Relaxed structures from a DFT study of Zr(NEtMe)4 adsorbed on Si0.5Ge0.5(100)-(2×1), with one H on each dimer atom

They can include metastable forms and reference structures, such as a clean host or a free molecule. Learned potentials proposed many of the starting structures, and made any amorphous part.

A slab (C12Ge56H80N4Si56Zr), relaxed in r2SCAN+rVV10 with the first 64 atoms held:
209
Lattice="15.6507 0 0 0 15.6507 0 0 0 35" pbc="T T F"
H 3.106 1.932 5.044
H 12.511 1.949 5.015
H 0.802 1.977 5.049
H 4.72 1.985 5.044
H 7.021 1.953 5.046
H 8.6 1.961 5.017
H 10.97 1.971 5.021
H 14.876 1.952 5.017
H 0.786 5.855 5
H 3.148 5.877 5.029
H 4.722 5.863 5.037
H 7.016 5.871 5.036
H 8.607 5.855 5.006
H 10.966 5.875 5.018
H 12.543 5.861 5.042
H 14.841 5.87 5.036
H 0.775 9.786 5.017
H 3.144 9.796 5.021
H 4.685 9.774 5.015
H 7.051 9.777 5.017
H 8.627 9.803 5.049
H 10.931 9.757 5.044
H 12.545 9.81 5.044
H 14.847 9.778 5.046
H 0.782 13.68 5.006
H 3.14 13.701 5.018
H 4.718 13.687 5.042
H 7.015 13.696 5.036
H 8.612 13.68 5
H 10.973 13.703 5.029
H 12.547 13.688 5.037
H 14.841 13.697 5.036
Si 1.956 1.956 5.959
Si 5.869 1.956 5.959
Ge 9.782 1.956 5.959
Ge 13.694 1.956 5.959
Ge 1.956 5.869 5.959
Si 5.869 5.869 5.959
Ge 9.782 5.869 5.959
Si 13.694 5.869 5.959
Ge 1.956 9.782 5.959
Ge 5.869 9.782 5.959
Si 9.782 9.782 5.959
Si 13.694 9.782 5.959
Ge 1.956 13.694 5.959
Si 5.869 13.694 5.959
Ge 9.782 13.694 5.959
Si 13.694 13.694 5.959
Ge 1.956 0 7.343
Si 5.869 0 7.343
Si 9.782 0 7.343
Si 13.694 0 7.343
Si 1.956 3.913 7.343
Ge 5.869 3.913 7.343
Ge 9.782 3.913 7.343
Ge 13.694 3.913 7.343
Si 1.956 7.825 7.343
Si 5.869 7.825 7.343
Ge 9.782 7.825 7.343
Si 13.694 7.825 7.343
Ge 1.956 11.738 7.343
Ge 5.869 11.738 7.343
Si 9.782 11.738 7.343
Ge 13.694 11.738 7.343
Ge 7.826 -0.002 8.725
Ge 0.025 3.918 8.741
Si 11.74 3.938 8.716
Si 3.892 3.963 8.703
Ge -0.001 7.82 8.716
Si 3.914 7.767 8.674
Si 11.765 7.795 8.689
Ge 7.851 11.746 8.746
Si 3.916 11.764 8.716
Si 11.716 11.789 8.706
Si 3.941 15.618 8.689
Si 11.738 15.592 8.678
Ge 7.821 3.955 8.789
Ge 7.794 7.795 8.763
Ge 15.646 11.78 8.786
Ge 15.619 15.618 8.758
Ge 11.759 1.933 9.988
Ge 3.939 1.955 9.987
Ge 3.936 9.759 9.984
Ge 11.758 9.781 9.989
Si 15.626 9.779 10.048
Si 7.804 1.959 10.063
Si 15.631 1.952 10.055
Si 3.939 5.874 10.134
Si 7.803 9.781 10.065
Si 11.76 13.7 10.143
Si 7.79 5.883 10.232
Ge 11.758 5.875 10.17
Ge 15.642 5.875 10.219
Ge 3.936 13.699 10.174
Ge 7.817 13.701 10.232
Si 15.615 13.709 10.227
Si 13.703 9.757 11.349
Ge 1.95 1.927 11.364
Si 5.876 1.935 11.361
Ge 9.775 1.951 11.371
Si 13.702 1.968 11.354
Ge 1.942 9.768 11.35
Si 5.871 9.796 11.364
Ge 9.774 9.759 11.376
Ge 2.012 5.871 11.616
Si 5.841 5.899 11.581
Ge 9.759 5.907 11.636
Si 13.691 5.869 11.637
Ge 1.931 13.732 11.631
Ge 9.837 13.696 11.637
Si 13.67 13.724 11.58
Si 5.864 13.692 11.654
Si 13.711 0.126 12.821
Si 13.682 3.803 12.835
Si 5.878 7.949 12.824
Si 13.701 7.931 12.838
Ge 13.672 11.636 12.839
Si 1.942 0.122 12.917
Si 5.874 0.11 12.852
Ge 1.977 3.793 12.927
Ge 5.84 3.818 12.853
Ge 9.806 3.818 12.931
Ge 1.953 7.932 12.946
Si 9.765 7.946 12.921
Ge 1.969 11.631 12.905
Si 5.852 11.624 12.858
Ge 9.781 0.113 12.967
Ge 9.797 11.616 12.956
Ge 3.927 0.717 14.129
Si 7.767 0.718 14.122
Si 15.626 0.698 14.074
Ge 11.818 0.785 14.148
Si 3.931 3.162 14.139
Si 11.8 3.224 14.109
Ge 15.599 3.152 14.125
Si 7.794 8.512 14.077
Ge 11.759 8.535 14.121
Si 15.596 8.527 14.111
Ge 3.976 8.596 14.148
Si 3.945 11.039 14.098
Si 11.773 10.976 14.132
Ge 7.801 3.164 14.16
Ge 7.766 10.962 14.152
Ge 15.627 10.975 14.151
H 10.467 13.908 15.409
H 7.699 0.21 15.522
H 15.575 0.163 15.467
H 3.97 3.687 15.536
H 11.845 3.766 15.499
H 7.734 7.957 15.463
H 11.814 7.971 15.55
H 15.547 7.992 15.504
H 11.871 11.488 15.528
H 3.908 11.597 15.477
H 3.967 0.154 15.559
H 11.912 0.259 15.589
H 7.755 3.695 15.603
H 15.557 3.676 15.57
H 4.034 8.056 15.587
H 7.735 11.462 15.606
H 15.585 11.512 15.591
H 5.973 13.075 15.812
H 8.765 13.655 15.82
C 9.782 13.664 16.224
H 10.241 9.919 16.631
H 10.024 12.65 16.557
H 5.758 10.621 16.733
C 5.977 13.361 16.879
H 9.625 0.017 16.982
H 6.564 14.275 16.976
H 8.55 9.714 17.06
H 4.934 13.594 17.144
C 9.904 14.667 17.357
H 9.759 7.619 17.451
C 9.556 9.772 17.488
C 5.694 11.126 17.715
N 6.518 12.318 17.725
H 10.962 14.754 17.664
H 4.634 11.403 17.832
H 11.678 11.309 18.078
C 9.89 8.442 18.157
N 9.609 10.919 18.367
H 10.923 8.414 18.507
N 9.066 14.321 18.487
H 5.469 9.23 18.723
H 7.118 9.832 18.751
C 6.068 10.138 18.811
Zr 8.281 12.43 18.823
C 10.933 11.211 18.884
H 8.632 0.668 19.027
H 9.234 8.271 19.014
H 10.928 12.167 19.429
C 9.036 15.393 19.463
H 11.299 10.453 19.589
H 5.9 10.567 19.801
H 10.041 15.629 19.846
H 8.414 15.123 20.319
H 6.152 13.512 20.498
N 7.87 12.357 20.836
H 9.298 10.944 21.349
C 6.69 13.04 21.327
C 8.549 11.569 21.847
H 5.992 12.342 21.816
H 6.922 13.833 22.052
H 7.834 10.875 22.321
H 9.952 13.088 22.482
C 9.232 12.4 22.93
H 8.512 12.989 23.5
H 9.762 11.755 23.634

A slab (C12Ge56H80N4Si56Zr), relaxed in r2SCAN+rVV10 with the first 64 atoms held:
209
Lattice="15.6507 0 0 0 15.6507 0 0 0 35" pbc="T T F"
H 3.106 1.932 5.044
H 12.511 1.949 5.015
H 0.802 1.977 5.049
H 4.72 1.985 5.044
H 7.021 1.953 5.046
H 8.6 1.961 5.017
H 10.97 1.971 5.021
H 14.876 1.952 5.017
H 0.786 5.855 5
H 3.148 5.877 5.029
H 4.722 5.863 5.037
H 7.016 5.871 5.036
H 8.607 5.855 5.006
H 10.966 5.875 5.018
H 12.543 5.861 5.042
H 14.841 5.87 5.036
H 0.775 9.786 5.017
H 3.144 9.796 5.021
H 4.685 9.774 5.015
H 7.051 9.777 5.017
H 8.627 9.803 5.049
H 10.931 9.757 5.044
H 12.545 9.81 5.044
H 14.847 9.778 5.046
H 0.782 13.68 5.006
H 3.14 13.701 5.018
H 4.718 13.687 5.042
H 7.015 13.696 5.036
H 8.612 13.68 5
H 10.973 13.703 5.029
H 12.547 13.688 5.037
H 14.841 13.697 5.036
Si 1.956 1.956 5.959
Si 5.869 1.956 5.959
Ge 9.782 1.956 5.959
Ge 13.694 1.956 5.959
Ge 1.956 5.869 5.959
Si 5.869 5.869 5.959
Ge 9.782 5.869 5.959
Si 13.694 5.869 5.959
Ge 1.956 9.782 5.959
Ge 5.869 9.782 5.959
Si 9.782 9.782 5.959
Si 13.694 9.782 5.959
Ge 1.956 13.694 5.959
Si 5.869 13.694 5.959
Ge 9.782 13.694 5.959
Si 13.694 13.694 5.959
Ge 1.956 0 7.343
Si 5.869 0 7.343
Si 9.782 0 7.343
Si 13.694 0 7.343
Si 1.956 3.913 7.343
Ge 5.869 3.913 7.343
Ge 9.782 3.913 7.343
Ge 13.694 3.913 7.343
Si 1.956 7.825 7.343
Si 5.869 7.825 7.343
Ge 9.782 7.825 7.343
Si 13.694 7.825 7.343
Ge 1.956 11.738 7.343
Ge 5.869 11.738 7.343
Si 9.782 11.738 7.343
Ge 13.694 11.738 7.343
Ge 7.825 0 8.721
Ge 0.023 3.92 8.743
Si 11.74 3.94 8.719
Si 3.892 3.962 8.702
Ge 0 7.824 8.722
Si 3.914 7.767 8.674
Si 11.765 7.793 8.693
Ge 7.851 11.743 8.742
Si 3.915 11.767 8.71
Si 11.717 11.785 8.706
Si 3.939 15.62 8.687
Si 11.739 15.593 8.677
Ge 7.822 3.956 8.789
Ge 7.796 7.79 8.763
Ge 15.645 11.78 8.786
Ge 15.62 15.618 8.76
Ge 11.759 1.934 9.989
Ge 3.934 1.955 9.986
Ge 3.937 9.763 9.975
Ge 11.763 9.778 9.995
Si 7.803 1.96 10.061
Si 15.627 1.953 10.057
Si 3.941 5.871 10.133
Si 7.808 9.777 10.059
Si 15.629 9.784 10.057
Si 11.766 13.697 10.136
Si 7.797 5.881 10.238
Ge 11.754 5.874 10.181
Ge 15.635 5.876 10.226
Ge 3.929 13.7 10.167
Ge 7.813 13.701 10.22
Si 15.619 13.707 10.228
Si 5.872 9.793 11.348
Ge 1.946 1.93 11.364
Si 5.873 1.932 11.355
Ge 9.772 1.954 11.37
Si 13.699 1.965 11.36
Ge 1.954 9.785 11.353
Ge 9.774 9.75 11.376
Si 13.706 9.755 11.361
Ge 2.014 5.869 11.611
Si 5.845 5.895 11.58
Ge 1.932 13.73 11.638
Si 5.857 13.693 11.636
Ge 9.836 13.694 11.612
Si 13.675 13.721 11.579
Ge 9.758 5.906 11.659
Si 13.684 5.87 11.654
Si 5.867 0.103 12.841
Si 13.711 0.118 12.823
Ge 5.839 3.809 12.849
Si 13.675 3.797 12.846
Si 5.881 7.95 12.812
Si 5.848 11.626 12.83
Ge 13.677 11.639 12.847
Si 1.938 0.125 12.915
Ge 9.778 0.101 12.943
Ge 1.973 3.795 12.931
Ge 1.963 7.937 12.925
Si 13.699 7.934 12.861
Si 9.77 7.953 12.943
Ge 1.981 11.636 12.934
Ge 9.801 11.624 12.934
Ge 9.802 3.805 12.953
Ge 3.924 0.718 14.123
Si 7.768 0.682 14.109
Ge 11.805 0.749 14.144
Si 15.624 0.698 14.077
Si 3.929 3.161 14.136
Si 11.799 3.19 14.12
Ge 15.595 3.152 14.132
Si 7.785 8.535 14.071
Si 15.618 8.518 14.104
Ge 3.981 8.589 14.138
Ge 11.76 8.562 14.146
Si 3.973 11.032 14.11
Ge 7.764 10.987 14.123
Si 11.766 11.003 14.132
Ge 7.788 3.126 14.162
Ge 15.629 10.967 14.163
H 9.172 5.624 15.424
H 7.72 0.146 15.502
H 15.577 0.159 15.469
H 3.975 3.684 15.534
H 11.86 3.706 15.517
H 7.686 8.013 15.465
H 15.636 7.967 15.487
H 4.021 11.573 15.5
H 11.829 11.551 15.519
H 3.964 0.153 15.551
H 11.864 0.204 15.58
H 7.703 3.636 15.609
H 15.553 3.676 15.577
H 4.038 8.039 15.573
H 11.802 8.034 15.587
H 7.706 11.509 15.567
H 15.58 11.496 15.607
H 10.836 5.918 15.941
H 13.55 6.429 15.894
C 9.797 5.891 16.279
H 9.512 6.902 16.586
H 9.404 9.627 16.566
H 13.774 8.896 16.791
C 13.533 6.154 16.964
H 9.929 3.894 17.067
H 12.934 5.247 17.064
H 11.078 9.811 17.064
H 14.57 5.911 17.242
H 9.893 11.946 17.317
C 9.622 4.896 17.413
C 10.053 9.793 17.448
H 8.55 4.805 17.664
N 12.996 7.212 17.794
C 13.837 8.393 17.775
H 14.894 8.1 17.886
H 7.865 8.361 18.022
C 9.72 11.155 18.05
N 9.937 8.682 18.365
H 8.675 11.215 18.358
N 10.392 5.264 18.585
C 8.588 8.452 18.849
H 12.444 9.716 18.819
H 14.104 10.286 18.779
Zr 11.217 7.146 18.872
C 13.489 9.389 18.872
H 10.345 11.35 18.925
H 10.729 3.277 19.227
H 8.542 7.512 19.418
H 8.231 9.243 19.521
C 10.323 4.23 19.598
H 9.286 4.037 19.914
H 13.655 8.958 19.861
H 10.889 4.518 20.485
H 13.22 5.989 20.643
N 11.577 7.269 20.891
H 10.232 8.792 21.307
C 12.697 6.533 21.438
H 13.432 7.203 21.912
C 10.923 8.139 21.851
H 12.398 5.79 22.19
H 11.669 8.801 22.323
H 9.397 6.747 22.494
C 10.153 7.397 22.941
H 10.813 6.779 23.551
H 9.652 8.103 23.606

A slab (C12Ge56H80N4Si56Zr), relaxed in r2SCAN+rVV10 with the first 64 atoms held:
209
Lattice="15.6507 0 0 0 15.6507 0 0 0 35" pbc="T T F"
H 3.106 1.932 5.044
H 12.511 1.949 5.015
H 0.802 1.977 5.049
H 4.72 1.985 5.044
H 7.021 1.953 5.046
H 8.6 1.961 5.017
H 10.97 1.971 5.021
H 14.876 1.952 5.017
H 0.786 5.855 5
H 3.148 5.877 5.029
H 4.722 5.863 5.037
H 7.016 5.871 5.036
H 8.607 5.855 5.006
H 10.966 5.875 5.018
H 12.543 5.861 5.042
H 14.841 5.87 5.036
H 0.775 9.786 5.017
H 3.144 9.796 5.021
H 4.685 9.774 5.015
H 7.051 9.777 5.017
H 8.627 9.803 5.049
H 10.931 9.757 5.044
H 12.545 9.81 5.044
H 14.847 9.778 5.046
H 0.782 13.68 5.006
H 3.14 13.701 5.018
H 4.718 13.687 5.042
H 7.015 13.696 5.036
H 8.612 13.68 5
H 10.973 13.703 5.029
H 12.547 13.688 5.037
H 14.841 13.697 5.036
Si 1.956 1.956 5.959
Si 5.869 1.956 5.959
Ge 9.782 1.956 5.959
Ge 13.694 1.956 5.959
Ge 1.956 5.869 5.959
Si 5.869 5.869 5.959
Ge 9.782 5.869 5.959
Si 13.694 5.869 5.959
Ge 1.956 9.782 5.959
Ge 5.869 9.782 5.959
Si 9.782 9.782 5.959
Si 13.694 9.782 5.959
Ge 1.956 13.694 5.959
Si 5.869 13.694 5.959
Ge 9.782 13.694 5.959
Si 13.694 13.694 5.959
Ge 1.956 0 7.343
Si 5.869 0 7.343
Si 9.782 0 7.343
Si 13.694 0 7.343
Si 1.956 3.913 7.343
Ge 5.869 3.913 7.343
Ge 9.782 3.913 7.343
Ge 13.694 3.913 7.343
Si 1.956 7.825 7.343
Si 5.869 7.825 7.343
Ge 9.782 7.825 7.343
Si 13.694 7.825 7.343
Ge 1.956 11.738 7.343
Ge 5.869 11.738 7.343
Si 9.782 11.738 7.343
Ge 13.694 11.738 7.343
Ge 7.826 0.003 8.721
Ge 0.024 3.92 8.743
Si 11.741 3.94 8.718
Si 3.892 3.964 8.704
Ge 0 7.824 8.722
Si 3.914 7.767 8.675
Si 11.765 7.793 8.691
Ge 7.849 11.745 8.74
Si 3.915 11.763 8.713
Si 11.718 11.787 8.704
Si 3.939 15.62 8.687
Si 11.739 15.594 8.676
Ge 7.821 3.956 8.788
Ge 7.795 7.79 8.762
Ge 15.646 11.777 8.787
Ge 15.62 15.615 8.76
Ge 11.758 1.935 9.989
Ge 3.937 1.955 9.985
Ge 3.935 9.759 9.983
Ge 11.765 9.779 9.991
Si 7.806 1.962 10.063
Si 15.63 1.951 10.054
Si 3.943 5.874 10.139
Si 7.801 9.779 10.053
Si 15.628 9.782 10.062
Si 11.768 13.699 10.133
Si 7.795 5.88 10.236
Ge 11.754 5.874 10.179
Ge 15.637 5.877 10.226
Ge 3.928 13.7 10.166
Ge 7.812 13.703 10.218
Si 15.619 13.704 10.229
Ge 1.949 1.929 11.363
Si 5.874 1.933 11.356
Ge 9.774 1.961 11.375
Si 13.703 1.96 11.354
Ge 1.95 9.78 11.362
Si 5.873 9.788 11.355
Ge 9.77 9.756 11.358
Si 13.703 9.752 11.366
Ge 2.013 5.872 11.616
Si 5.848 5.899 11.589
Ge 1.933 13.728 11.639
Si 5.856 13.694 11.634
Ge 9.838 13.699 11.606
Si 13.673 13.717 11.58
Ge 9.756 5.904 11.653
Si 13.685 5.87 11.651
Si 5.869 0.103 12.841
Si 13.714 0.115 12.82
Si 13.681 3.793 12.835
Si 5.889 7.952 12.833
Si 5.847 11.628 12.828
Si 1.94 0.123 12.914
Ge 9.779 0.102 12.941
Ge 1.977 3.794 12.93
Ge 5.843 3.811 12.851
Ge 1.958 7.935 12.941
Si 13.693 7.932 12.867
Si 9.762 7.959 12.916
Ge 1.978 11.635 12.937
Ge 9.802 11.627 12.916
Ge 13.67 11.636 12.854
Ge 9.806 3.811 12.963
Ge 3.926 0.717 14.123
Si 7.769 0.684 14.109
Ge 11.809 0.745 14.14
Si 15.626 0.695 14.075
Ge 15.597 3.15 14.126
Si 3.932 3.161 14.137
Si 11.812 3.186 14.115
Si 7.803 8.549 14.081
Si 15.608 8.521 14.119
Ge 3.981 8.591 14.148
Ge 11.737 8.552 14.132
Si 3.973 11.035 14.112
Ge 7.769 11 14.11
Si 11.752 10.994 14.13
Ge 7.789 3.13 14.167
Ge 15.625 10.97 14.168
H 9.309 5.912 15.338
H 7.721 0.146 15.501
H 15.578 0.16 15.468
H 3.976 3.684 15.534
H 11.908 3.693 15.514
H 7.768 8.048 15.486
H 15.602 7.984 15.51
H 7.716 11.546 15.545
H 11.794 11.533 15.521
H 4.022 11.579 15.501
H 3.966 0.153 15.552
H 11.869 0.201 15.577
H 7.705 3.635 15.615
H 15.551 3.676 15.571
H 4.038 8.048 15.586
H 11.715 8.019 15.576
H 15.577 11.501 15.612
H 10.94 5.916 16.025
C 9.892 5.703 16.254
H 9.803 4.62 16.439
H 13.547 6.615 16.436
H 13.509 9.216 16.446
H 7.44 6.246 16.725
H 9.793 9.585 16.727
N 9.425 6.487 17.369
H 10.022 11.181 17.431
C 13.458 6.762 17.53
C 13.213 9.146 17.508
H 8.437 10.386 17.528
C 9.524 10.215 17.589
C 8.031 6.199 17.655
H 12.538 9.979 17.716
N 12.58 7.882 17.814
H 13.654 4.642 17.889
H 11.986 5.187 17.889
H 14.478 6.994 17.877
H 7.93 5.159 18.014
H 14.131 9.293 18.097
C 13.003 5.466 18.184
H 7.419 8.175 18.29
Zr 10.646 7.676 18.569
C 7.43 7.153 18.674
N 9.901 9.569 18.829
H 6.406 6.863 18.913
H 13.023 5.551 19.273
H 9.962 12.306 19.45
H 7.998 7.153 19.612
C 9.444 10.265 20.015
H 8.355 10.438 19.95
H 9.49 5.18 20.142
H 11.225 11.45 20.342
C 10.146 11.598 20.26
N 10.716 6.823 20.432
H 12.224 8.232 20.814
C 10.111 5.607 20.937
H 9.604 9.609 20.876
H 10.896 4.861 21.152
H 9.788 12.055 21.185
C 11.713 7.398 21.313
H 12.487 6.665 21.593
H 8.476 6.543 22.008
C 9.259 5.803 22.189
H 11.285 7.801 22.24
H 8.786 4.864 22.48
H 9.859 6.146 23.033

A slab (C12Ge56H80N4Si56Zr), relaxed in r2SCAN+rVV10 with the first 64 atoms held:
209
Lattice="15.6507 0 0 0 15.6507 0 0 0 35" pbc="T T F"
H 3.106 1.932 5.044
H 12.511 1.949 5.015
H 0.802 1.977 5.049
H 4.72 1.985 5.044
H 7.021 1.953 5.046
H 8.6 1.961 5.017
H 10.97 1.971 5.021
H 14.876 1.952 5.017
H 0.786 5.855 5
H 3.148 5.877 5.029
H 4.722 5.863 5.037
H 7.016 5.871 5.036
H 8.607 5.855 5.006
H 10.966 5.875 5.018
H 12.543 5.861 5.042
H 14.841 5.87 5.036
H 0.775 9.786 5.017
H 3.144 9.796 5.021
H 4.685 9.774 5.015
H 7.051 9.777 5.017
H 8.627 9.803 5.049
H 10.931 9.757 5.044
H 12.545 9.81 5.044
H 14.847 9.778 5.046
H 0.782 13.68 5.006
H 3.14 13.701 5.018
H 4.718 13.687 5.042
H 7.015 13.696 5.036
H 8.612 13.68 5
H 10.973 13.703 5.029
H 12.547 13.688 5.037
H 14.841 13.697 5.036
Si 1.956 1.956 5.959
Si 5.869 1.956 5.959
Ge 9.782 1.956 5.959
Ge 13.694 1.956 5.959
Ge 1.956 5.869 5.959
Si 5.869 5.869 5.959
Ge 9.782 5.869 5.959
Si 13.694 5.869 5.959
Ge 1.956 9.782 5.959
Ge 5.869 9.782 5.959
Si 9.782 9.782 5.959
Si 13.694 9.782 5.959
Ge 1.956 13.694 5.959
Si 5.869 13.694 5.959
Ge 9.782 13.694 5.959
Si 13.694 13.694 5.959
Ge 1.956 0 7.343
Si 5.869 0 7.343
Si 9.782 0 7.343
Si 13.694 0 7.343
Si 1.956 3.913 7.343
Ge 5.869 3.913 7.343
Ge 9.782 3.913 7.343
Ge 13.694 3.913 7.343
Si 1.956 7.825 7.343
Si 5.869 7.825 7.343
Ge 9.782 7.825 7.343
Si 13.694 7.825 7.343
Ge 1.956 11.738 7.343
Ge 5.869 11.738 7.343
Si 9.782 11.738 7.343
Ge 13.694 11.738 7.343
Ge 0.026 3.918 8.74
Si 11.74 3.937 8.716
Si 3.89 3.964 8.701
Ge 0 7.826 8.72
Si 3.914 7.767 8.673
Si 11.766 7.796 8.69
Ge 7.851 11.745 8.744
Si 3.915 11.764 8.715
Si 11.716 11.79 8.708
Si 3.94 15.619 8.688
Ge 7.826 15.648 8.724
Si 11.739 15.591 8.679
Ge 7.821 3.953 8.786
Ge 7.794 7.793 8.76
Ge 15.646 11.781 8.787
Ge 15.619 15.614 8.762
Ge 11.758 1.932 9.989
Ge 3.933 1.957 9.984
Ge 3.937 9.758 9.983
Ge 11.764 9.782 9.993
Si 7.803 1.958 10.061
Si 15.628 1.952 10.055
Si 3.937 5.874 10.132
Si 7.806 9.777 10.058
Si 15.631 9.786 10.058
Si 11.763 13.698 10.147
Si 7.79 5.881 10.226
Ge 11.759 5.874 10.168
Ge 15.643 5.875 10.216
Ge 3.933 13.699 10.172
Ge 7.818 13.701 10.231
Si 15.614 13.705 10.236
Ge 1.946 1.927 11.363
Si 5.871 1.94 11.352
Ge 9.771 1.948 11.371
Si 13.701 1.966 11.356
Ge 1.952 9.775 11.361
Si 5.875 9.791 11.355
Ge 9.773 9.753 11.37
Si 13.706 9.765 11.36
Ge 2.012 5.871 11.614
Si 5.84 5.899 11.575
Ge 9.756 5.904 11.629
Si 13.694 5.867 11.633
Ge 1.933 13.729 11.64
Si 5.863 13.693 11.646
Ge 9.838 13.695 11.639
Si 13.668 13.717 11.594
Si 5.866 0.114 12.837
Si 13.709 0.125 12.824
Ge 5.837 3.821 12.847
Si 13.681 3.804 12.835
Si 5.882 7.945 12.817
Si 13.708 7.929 12.832
Si 5.855 11.621 12.843
Si 1.937 0.123 12.918
Ge 1.974 3.794 12.926
Ge 9.803 3.818 12.927
Ge 1.956 7.931 12.947
Si 9.765 7.939 12.914
Ge 1.984 11.632 12.929
Ge 9.806 11.608 12.949
Ge 13.666 11.634 12.874
Ge 9.775 0.111 12.973
Ge 3.925 0.722 14.122
Si 7.751 0.726 14.111
Si 15.623 0.698 14.079
Ge 11.815 0.791 14.145
Si 3.929 3.166 14.135
Si 11.796 3.229 14.106
Ge 15.596 3.152 14.126
Si 7.796 8.507 14.074
Ge 11.762 8.513 14.11
Si 15.598 8.521 14.114
Ge 3.984 8.586 14.145
Si 3.972 11.03 14.113
Ge 7.769 10.96 14.134
Ge 7.797 3.169 14.154
Si 11.758 10.954 14.154
Ge 15.638 10.969 14.165
H 7.648 0.226 15.511
H 15.572 0.162 15.472
H 3.971 3.69 15.532
H 11.839 3.767 15.498
H 11.828 7.913 15.522
H 7.733 7.958 15.461
H 15.547 7.981 15.505
H 4.014 11.572 15.504
H 3.971 0.158 15.551
H 11.904 0.285 15.59
H 7.749 3.695 15.599
H 15.555 3.679 15.57
H 4.046 8.04 15.581
H 11.776 11.433 15.569
H 7.71 11.473 15.581
H 15.625 11.497 15.607
H 9.965 14.594 15.782
H 13.502 12.913 15.939
H 9.975 12.867 16.113
H 8.46 13.768 16.239
C 9.541 13.824 16.443
H 9.764 9.36 16.467
H 12.437 14.115 16.687
H 9.639 0.995 16.795
C 13.186 13.35 16.902
H 13.727 10.642 17.218
H 11.312 9.672 17.255
H 14.07 13.852 17.326
C 10.247 9.522 17.447
H 7.753 10.098 17.495
N 12.651 12.355 17.806
N 9.825 14.055 17.844
C 9.766 0.898 17.876
H 10.135 8.582 18.012
H 10.834 0.96 18.095
N 9.674 10.651 18.141
C 13.617 11.313 18.091
H 14.613 11.759 18.244
H 7.561 12.471 18.201
H 8.106 15.207 18.181
H 9.264 1.748 18.343
C 8.265 10.432 18.413
C 9.189 15.232 18.393
Zr 10.73 12.383 18.609
C 7.565 11.671 18.945
H 8.15 9.604 19.134
H 12.264 10.038 19.244
H 6.53 11.443 19.205
C 13.257 10.495 19.324
H 13.969 9.682 19.465
H 9.296 15.196 19.482
H 8.051 12.053 19.849
H 13.264 11.12 20.219
H 12.162 14.155 20.251
N 10.799 12.607 20.651
C 11.706 13.642 21.108
H 9.736 10.936 21.254
C 10.275 11.772 21.713
H 12.529 13.228 21.713
H 11.207 14.414 21.708
H 8.507 12.948 22.145
H 11.108 11.327 22.284
C 9.344 12.498 22.682
H 9.864 13.29 23.222
H 8.945 11.801 23.422

The free adsorbate (C12H32N4Zr), relaxed in r2SCAN+rVV10:
49
C12H32N4Zr
Zr -0.12 0.307 -0.051
C 0.822 0.114 4.084
C 0.076 -0.631 2.979
N -0.511 0.234 1.974
C -1.644 0.997 2.454
H 1.615 0.732 3.657
H 0.154 0.765 4.649
H 1.271 -0.59 4.788
H -0.707 -1.26 3.435
H 0.769 -1.318 2.481
H -2.138 1.513 1.621
H -2.401 0.349 2.925
H -1.37 1.768 3.187
C 1.414 -3.623 -1.071
C 1.216 -2.202 -1.592
N 1.19 -1.19 -0.559
C 2.45 -1.01 0.134
H 0.638 -3.877 -0.345
H 2.383 -3.74 -0.583
H 1.368 -4.342 -1.891
H 2.015 -1.976 -2.321
H 0.272 -2.146 -2.143
H 2.718 -1.857 0.78
H 2.405 -0.126 0.788
H 3.287 -0.843 -0.564
C -2.401 -1.975 -0.001
C -2.826 -0.932 -1.022
N -1.852 0.131 -1.18
C -2.295 1.092 -2.171
H -2.292 -1.535 0.994
H -1.444 -2.429 -0.276
H -3.14 -2.775 0.064
H -2.994 -1.426 -1.995
H -3.804 -0.513 -0.729
H -1.572 1.903 -2.273
H -3.263 1.541 -1.898
H -2.427 0.624 -3.158
C 1.592 1.435 -2.675
C 1.336 2.585 -1.717
N 0.621 2.184 -0.522
C 0.427 3.313 0.367
H 2.073 1.797 -3.585
H 0.659 0.944 -2.968
H 2.239 0.681 -2.224
H 0.764 3.372 -2.239
H 2.298 3.051 -1.445
H -0.145 4.119 -0.12
H 1.386 3.748 0.69
H -0.114 3.016 1.268
